Relaxed structures: P42/mnm MgF2(100) on Fm-3m BaSe(100)

3 cells of MgF2(100) on 2 of BaSe(100), with [010] along [011]; the film is strained by +2.9% and +1.9% in the plane and −2.4% along its normal. The learned potential PET-MAD placed the film on the substrate, for up to three pairs of terminations. DFT then relaxed up to 6 Å on each side of the interface, with the rest of the substrate held and the rest of the film rigid, and the same atoms of each slab alone.

The interface (12 Ba, 48 F, 24 Mg and 12 Se atoms), relaxed in r2SCAN+rVV10:
96
Lattice="4.6734 0 0 0 9.3468 0 0 0 50.4" pbc="T T F"
Se 0.002 0.005 7.057
Ba 2.339 2.341 7.08
Se 0.002 4.679 7.057
Ba 2.339 7.014 7.08
Ba 0.003 0.005 10.309
Se 2.338 2.343 10.315
Ba 0.003 4.679 10.309
Se 2.338 7.017 10.315
Se 0 0 13.63
Ba 2.337 2.337 13.63
Se 0 4.673 13.63
Ba 2.337 7.01 13.63
Ba 0 0 16.934
Se 2.337 2.337 16.934
Ba 0 4.673 16.934
Se 2.337 7.01 16.934
Se 0.007 4.666 20.152
Ba 2.336 2.312 20.26
Ba 2.336 7.021 20.258
Se 0.003 9.341 20.291
Ba 4.629 4.662 23.348
Se 2.372 2.388 23.618
Se 2.372 6.934 23.607
Ba 4.666 9.33 23.661
F 0.616 4.65 25.789
F 0.553 1.351 25.915
F 0.554 7.937 25.916
Mg 1.518 3.021 26.443
Mg 1.517 6.271 26.455
Mg 1.504 9.318 26.87
F 2.612 4.648 27.238
F 2.597 1.532 27.373
F 2.597 7.758 27.376
F 0.221 3.07 27.982
F 0.221 6.222 27.988
F 0.181 9.319 28.21
Mg 3.915 4.645 28.754
Mg 3.89 1.568 28.871
Mg 3.889 7.724 28.875
F 2.937 3.113 29.677
F 2.937 6.177 29.679
F 2.879 9.319 29.676
F 0.604 4.645 30.218
F 0.596 1.548 30.268
F 0.595 7.744 30.27
Mg 1.539 3.088 31.103
Mg 1.539 6.203 31.103
Mg 1.539 9.319 31.103
F 2.459 1.526 31.978
F 2.459 4.642 31.978
F 2.459 7.758 31.978
F 0.12 3.087 32.464
F 0.12 6.203 32.464
F 0.12 9.318 32.464
Mg 3.876 1.531 33.34
Mg 3.876 4.647 33.34
Mg 3.876 7.763 33.34
F 2.956 3.091 34.217
F 2.956 6.207 34.217
F 2.956 9.322 34.217
F 0.622 1.532 34.7
F 0.622 4.648 34.7
F 0.622 7.763 34.7
Mg 1.539 3.088 35.579
Mg 1.539 6.203 35.579
Mg 1.539 9.319 35.579
F 2.459 1.526 36.454
F 2.459 4.642 36.454
F 2.459 7.758 36.454
F 0.12 3.087 36.94
F 0.12 6.203 36.94
F 0.12 9.318 36.94
Mg 3.876 1.531 37.816
Mg 3.876 4.647 37.816
Mg 3.876 7.763 37.816
F 2.957 3.088 38.703
F 2.957 6.204 38.703
F 2.957 9.319 38.703
F 0.615 1.53 39.193
F 0.615 4.645 39.193
F 0.615 7.761 39.193
Mg 1.536 3.087 40.074
Mg 1.536 6.203 40.074
Mg 1.536 9.319 40.074
F 2.472 1.529 40.95
F 2.472 4.645 40.95
F 2.472 7.76 40.95
F 0.204 3.089 41.514
F 0.204 6.205 41.514
F 0.204 9.32 41.514
Mg 3.806 1.529 42.365
Mg 3.806 4.645 42.365
Mg 3.806 7.76 42.365
F 3.227 3.086 43.326
F 3.227 6.202 43.326
F 3.227 9.318 43.326

The strained slab of P42/mnm MgF2(100) alone (48 F and 24 Mg atoms), relaxed in r2SCAN+rVV10:
72
Lattice="4.6734 0 0 0 9.3468 0 0 0 32" pbc="T T F"
F 0.88 1.525 7.155
F 0.88 4.64 7.155
F 0.88 7.756 7.156
Mg 1.469 3.082 8.1
Mg 1.469 6.198 8.1
Mg 1.469 9.314 8.1
F 2.544 1.525 8.95
F 2.543 4.64 8.95
F 2.543 7.756 8.949
F 0.139 3.083 9.515
F 0.139 6.198 9.515
F 0.139 9.314 9.515
Mg 3.877 1.525 10.384
Mg 3.877 4.64 10.384
Mg 3.877 7.756 10.384
F 2.954 3.083 11.264
F 2.954 6.198 11.264
F 2.954 9.314 11.264
F 0.622 1.525 11.759
F 0.622 4.641 11.759
F 0.622 7.757 11.759
Mg 1.54 3.083 12.644
Mg 1.54 6.199 12.644
Mg 1.54 9.315 12.644
F 2.46 1.522 13.518
F 2.46 4.638 13.518
F 2.46 7.754 13.518
F 0.121 3.083 14.004
F 0.121 6.199 14.004
F 0.121 9.314 14.004
Mg 3.877 1.527 14.881
Mg 3.877 4.643 14.881
Mg 3.877 7.759 14.881
F 2.957 3.087 15.757
F 2.957 6.203 15.757
F 2.957 9.318 15.757
F 0.623 1.528 16.241
F 0.623 4.644 16.241
F 0.623 7.759 16.241
Mg 1.54 3.083 17.12
Mg 1.54 6.199 17.12
Mg 1.54 9.315 17.12
F 2.46 1.522 17.994
F 2.46 4.638 17.994
F 2.46 7.754 17.994
F 0.121 3.083 18.48
F 0.121 6.199 18.48
F 0.121 9.314 18.48
Mg 3.877 1.527 19.357
Mg 3.877 4.643 19.357
Mg 3.877 7.759 19.357
F 2.957 3.084 20.243
F 2.957 6.199 20.243
F 2.957 9.315 20.243
F 0.616 1.526 20.733
F 0.616 4.641 20.733
F 0.616 7.757 20.733
Mg 1.537 3.083 21.614
Mg 1.537 6.199 21.614
Mg 1.537 9.314 21.614
F 2.473 1.525 22.491
F 2.473 4.641 22.491
F 2.473 7.756 22.491
F 0.205 3.085 23.054
F 0.205 6.2 23.054
F 0.205 9.316 23.054
Mg 3.807 1.525 23.905
Mg 3.807 4.641 23.905
Mg 3.807 7.756 23.905
F 3.228 3.082 24.866
F 3.228 6.198 24.866
F 3.228 9.313 24.866
